Relaxed structures from a DFT study of these cases:
- the sublimation Ga2(dmap)2(Me)4(s) → Ga2(dmap)2(Me)4(g); molecular crystal, 4 formula units per primitive cell, hypothetical packing copied from the In analogue, an ordered model of a disordered crystal
- the sublimation 1/2 Ga2(dmap)2(Me)4(s) → GaC7H18NO(g); molecular crystal, 4 formula units per primitive cell, hypothetical packing copied from the In analogue, an ordered model of a disordered crystal
- solid Ga2(dmap)2(Me)4; molecular crystal, 4 formula units per primitive cell, hypothetical packing copied from the In analogue, an ordered model of a disordered crystal
- gaseous Ga2(dmap)2(Me)4; 4 formula units per primitive cell, hypothetical packing copied from the In analogue, an ordered model of a disordered crystal
- gaseous GaC7H18NO, the monomer of Ga2(dmap)2(Me)4; 4 formula units per primitive cell, hypothetical packing copied from the In analogue, an ordered model of a disordered crystal

They can include metastable forms, forms that only their symmetry keeps from distorting, and reference structures, such as a clean host or a free molecule. Many lattices were held, and may come from another functional.

The crystal (GaC7H18NO), relaxed in rev-vdW-DF2 with the lattice free:
{"group": "P2_1/c", "cell": {"a": 15.252, "b": 7.791, "c": 20.985, "beta": 128.9}, "sites": [["C", "4e", 0.0172, 0.6437, 0.876], ["C", "4e", 0.0494, 0.1207, 0.8565], ["C", "4e", 0.0941, 0.6428, 0.6275], ["C", "4e", 0.1098, 0.6967, 0.2326], ["C", "4e", 0.1471, 0.7311, 0.1047], ["C", "4e", 0.2039, 0.1568, 0.5351], ["C", "4e", 0.2062, 0.6711, 0.5786], ["C", "4e", 0.2664, 0.1102, 0.3716], ["C", "4e", 0.3227, 0.6446, 0.4593], ["C", "4e", 0.3278, 0.1898, 0.7607], ["C", "4e", 0.4021, 0.73, 0.0285], ["C", "4e", 0.4259, 0.6941, 0.8512], ["C", "4e", 0.4806, 0.1421, 0.2893], ["C", "4e", 0.4884, 0.6693, 0.6068], ["Ga", "4e", 0.0578, 0.0357, 0.4574], ["Ga", "4e", 0.4048, 0.5023, 0.9023], ["H", "4e", 0.0068, 0.0096, 0.8143], ["H", "4e", 0.0304, 0.6013, 0.8325], ["H", "4e", 0.0338, 0.5623, 0.5732], ["H", "4e", 0.062, 0.6304, 0.2482], ["H", "4e", 0.0699, 0.7425, 0.4083], ["H", "4e", 0.0715, 0.1831, 0.6592], ["H", "4e", 0.0959, 0.1928, 0.8411], ["H", "4e", 0.1099, 0.0718, 0.9193], ["H", "4e", 0.1462, 0.5857, 0.5267], ["H", "4e", 0.159, 0.5565, 0.6781], ["H", "4e", 0.1592, 0.6982, 0.7772], ["H", "4e", 0.1684, 0.6046, 0.2375], ["H", "4e", 0.192, 0.2242, 0.0572], ["H", "4e", 0.2019, 0.13, 0.3052], ["H", "4e", 0.211, 0.6516, 0.1591], ["H", "4e", 0.2285, 0.034, 0.3931], ["H", "4e", 0.242, 0.7401, 0.0597], ["H", "4e", 0.2435, 0.1898, 0.5073], ["H", "4e", 0.2578, 0.7128, 0.4022], ["H", "4e", 0.2629, 0.0751, 0.5889], ["H", "4e", 0.2673, 0.2223, 0.2102], ["H", "4e", 0.2753, 0.592, 0.6294], ["H", "4e", 0.28, 0.5632, 0.4753], ["H", "4e", 0.2894, 0.137, 0.7865], ["H", "4e", 0.2894, 0.2365, 0.4021], ["H", "4e", 0.3449, 0.0827, 0.7348], ["H", "4e", 0.3516, 0.6459, 0.0374], ["H", "4e", 0.3703, 0.5602, 0.4485], ["H", "4e", 0.3798, 0.6745, 0.7852], ["H", "4e", 0.3947, 0.6868, 0.3589], ["H", "4e", 0.419, 0.0572, 0.238], ["H", "4e", 0.4446, 0.5654, 0.1646], ["H", "4e", 0.4461, 0.5823, 0.6221], ["H", "4e", 0.4643, 0.088, 0.9054], ["H", "4e", 0.4841, 0.2123, 0.6189], ["H", "4e", 0.4948, 0.7431, 0.2343], ["N", "4e", 0.0318, 0.7343, 0.6491], ["N", "4e", 0.431, 0.2171, 0.3243], ["O", "4e", 0.0603, 0.6246, 0.0407], ["O", "4e", 0.4615, 0.6268, 0.0111]]}

A free molecule (14 C, 2 Ga, 36 H, 2 N and 2 O atoms), relaxed in rev-vdW-DF2:
56
pbc="F F F"
H 0.117 -2.537 -2.538
H 1.38 -3.747 -2.199
H 1.836 -2.06 -2.58
H -0.117 2.537 2.538
H -1.38 3.747 2.199
H -1.836 2.06 2.58
H 0.321 -3.028 -0.085
H -0.321 3.028 0.085
H 4.455 -2.717 1.881
H 3.719 -1.526 3.001
H 4.183 -1.021 1.354
H 2.475 -4.184 2.191
H 0.837 -3.485 1.966
H 1.836 -2.959 3.338
H -4.455 2.717 -1.881
H -3.719 1.526 -3.001
H -4.183 1.021 -1.354
H -2.475 4.184 -2.191
H -0.837 3.485 -1.966
H -1.836 2.959 -3.338
H 2.801 -3.558 -0.11
H 3.112 -1.83 -0.47
H -2.801 3.558 0.11
H -3.112 1.83 0.47
H 2.988 0.986 0.474
H 2.966 1.098 2.257
H 1.973 2.202 1.275
H -0.862 -1.702 2.473
H -0.97 -0.073 3.17
H 0.334 -1.17 3.687
H 0.862 1.702 -2.473
H 0.97 0.073 -3.17
H -0.334 1.17 -3.687
H -2.988 -0.986 -0.474
H -2.966 -1.098 -2.257
H -1.973 -2.202 -1.275
O 0.644 -0.997 -0.378
O -0.644 0.997 0.378
C 1.097 -2.691 -2.063
C -1.097 2.691 2.063
C 1.045 -2.342 -0.579
C -1.045 2.342 0.579
C 3.768 -1.845 1.949
C 1.864 -3.259 2.282
C -3.768 1.845 -1.949
C -1.864 3.259 -2.282
C 2.427 -2.522 0.049
C -2.427 2.522 -0.049
C 2.346 1.169 1.35
C -0.267 -0.844 2.825
C 0.267 0.844 -2.825
C -2.346 -1.169 -1.35
N 2.424 -2.174 1.474
N -2.424 2.174 -1.474
Ga 0.835 -0.111 1.355
Ga -0.835 0.111 -1.355

A free molecule (7 C, 1 Ga, 18 H, 1 N and 1 O atoms), relaxed in rev-vdW-DF2:
28
pbc="F F F"
H -2.752 2.704 0.777
H -2.253 2.052 2.364
H -3.171 1.028 1.21
H -0.334 2.127 0.786
H 0.943 -2.126 1.963
H 1.612 -2.314 0.31
H -0.146 -2.477 0.577
H 2.051 0.068 2.07
H 1.69 1.301 0.817
H 2.654 -0.135 0.39
H -0.337 0.223 2.419
H -1.396 -0.703 1.3
H -1.549 -2.122 -1.545
H 0.022 -2.518 -2.305
H -1.172 -1.534 -3.177
H 1.77 1.839 -1.692
H 1.316 1.172 -3.274
H 2.465 0.291 -2.251
O -1.309 1.041 -0.705
C -2.395 1.805 1.299
C -1.1 1.323 0.655
C 0.757 -1.937 0.889
C 1.816 0.227 1.001
C -0.594 0.052 1.355
C -0.742 -1.734 -2.183
C 1.553 0.907 -2.232
N 0.585 -0.496 0.63
Ga 0.015 -0.063 -1.448
